Relaxed structures from a DFT study of the etch step (*Si)SiF3 + F(g) → *Si• + SiF4(g) (F• breaking the last Si-Si back bond; once the site has reacted with 2 F2) on Si(111), with one F on each top Si atom

They can include metastable forms and reference structures, such as a clean host or a free molecule. Learned potentials proposed many of the starting structures, and made any amorphous part.

A slab (F14H9Si54, net moment 1 μB), relaxed in r2SCAN+rVV10 with the first 27 atoms held:
77
Lattice="11.531 0 0 -5.7655 9.9861 0 0 0 25" pbc="T T F"
H 1.922 1.11 6
H 5.765 1.11 6
H 9.609 1.11 6
H 0 4.438 6
H 3.844 4.438 6
H 7.687 4.438 6
H -1.922 7.767 6
H 1.922 7.767 6
H 5.766 7.767 6
Si 1.922 1.11 7.495
Si 5.765 1.11 7.495
Si 9.609 1.11 7.495
Si 0 4.438 7.495
Si 3.844 4.438 7.495
Si 7.687 4.438 7.495
Si -1.922 7.767 7.495
Si 1.922 7.767 7.495
Si 5.766 7.767 7.495
Si 0 0 8.28
Si 3.844 0 8.28
Si 7.687 0 8.28
Si -1.922 3.329 8.28
Si 1.922 3.329 8.28
Si 5.766 3.329 8.28
Si -3.844 6.657 8.28
Si 0 6.657 8.28
Si 3.844 6.657 8.28
Si 3.827 0.013 10.614
Si 7.705 0.004 10.63
Si -1.903 3.325 10.626
Si 1.913 3.345 10.627
Si 5.772 3.326 10.643
Si -0.042 6.714 10.589
Si 5.765 9.976 10.633
Si 3.85 6.64 10.651
Si 7.652 6.626 10.652
Si 1.849 5.594 11.332
Si 0.014 2.21 11.421
Si 3.835 2.227 11.406
Si 7.708 2.223 11.414
Si -1.91 5.553 11.379
Si -3.841 8.856 11.396
Si -0.006 8.923 11.399
Si 3.85 8.86 11.436
Si 5.746 5.508 11.546
Si 3.843 2.11 13.722
Si -1.662 5.602 13.706
Si 1.882 5.677 13.661
Si -3.828 8.809 13.74
Si 0.016 8.998 13.747
Si 0.056 2.188 13.781
Si 7.785 2.257 13.765
Si 3.88 8.843 13.802
F 3.375 5.089 13.88
Si 6.042 5.489 13.95
Si 1.954 1.034 14.527
Si 9.662 1.084 14.539
Si 5.822 1.229 14.536
Si 0.167 4.402 14.54
Si 8.044 4.468 14.523
Si -1.847 7.802 14.503
Si 1.885 7.85 14.53
Si 5.796 7.729 14.6
F 5.304 4.437 14.962
F 1.951 0.985 16.127
F 9.645 1.097 16.142
F 5.799 1.205 16.136
F 8.098 4.421 16.126
F 0.091 4.452 16.141
F -1.87 7.765 16.105
F 1.788 7.854 16.13
F 5.867 7.898 16.192
F 2.896 3.672 16.417
F 3.79 6.03 16.658
Si 3.635 4.655 17.39
F 5.028 4.08 17.772
F 2.77 4.851 18.667

A slab (F10H9Si53, net moment 1 μB), relaxed in r2SCAN+rVV10 with the first 27 atoms held:
72
Lattice="11.531 0 0 -5.7655 9.9861 0 0 0 25" pbc="T T F"
H 1.922 1.11 6
H 5.765 1.11 6
H 9.609 1.11 6
H 0 4.438 6
H 3.844 4.438 6
H 7.687 4.438 6
H -1.922 7.767 6
H 1.922 7.767 6
H 5.766 7.767 6
Si 1.922 1.11 7.495
Si 5.765 1.11 7.495
Si 9.609 1.11 7.495
Si 0 4.438 7.495
Si 3.844 4.438 7.495
Si 7.687 4.438 7.495
Si -1.922 7.767 7.495
Si 1.922 7.767 7.495
Si 5.766 7.767 7.495
Si 0 0 8.28
Si 3.844 0 8.28
Si 7.687 0 8.28
Si -1.922 3.329 8.28
Si 1.922 3.329 8.28
Si 5.766 3.329 8.28
Si -3.844 6.657 8.28
Si 0 6.657 8.28
Si 3.844 6.657 8.28
Si 3.829 0.012 10.619
Si 7.702 0.004 10.629
Si -1.906 3.328 10.624
Si 1.915 3.342 10.624
Si 5.769 3.326 10.641
Si 3.852 6.637 10.649
Si -0.04 6.713 10.591
Si 5.768 9.975 10.631
Si 7.649 6.628 10.656
Si 1.853 5.589 11.328
Si 0.012 2.211 11.411
Si 3.836 2.227 11.414
Si 7.706 2.224 11.411
Si -1.911 5.556 11.378
Si -3.841 8.858 11.41
Si -0.004 8.921 11.411
Si 3.849 8.861 11.421
Si 5.744 5.504 11.552
Si 3.844 2.141 13.735
Si -1.673 5.608 13.704
Si 1.873 5.676 13.653
Si 0.049 2.191 13.766
Si 7.781 2.26 13.761
Si -3.829 8.826 13.761
Si 3.878 8.848 13.78
Si 0.016 9.001 13.764
F 3.359 5.098 13.927
Si 6.033 5.49 13.962
Si 1.953 1.06 14.527
Si 9.658 1.085 14.529
Si 5.819 1.237 14.539
Si 0.155 4.402 14.528
Si 8.037 4.469 14.522
Si -1.851 7.806 14.512
Si 1.894 7.845 14.52
Si 5.787 7.735 14.591
F 5.297 4.483 15.006
F 1.944 1.054 16.128
F 9.646 1.092 16.13
F 5.814 1.204 16.138
F 0.103 4.423 16.128
F 8.108 4.416 16.123
F -1.871 7.758 16.114
F 1.885 7.793 16.122
F 5.79 7.866 16.188
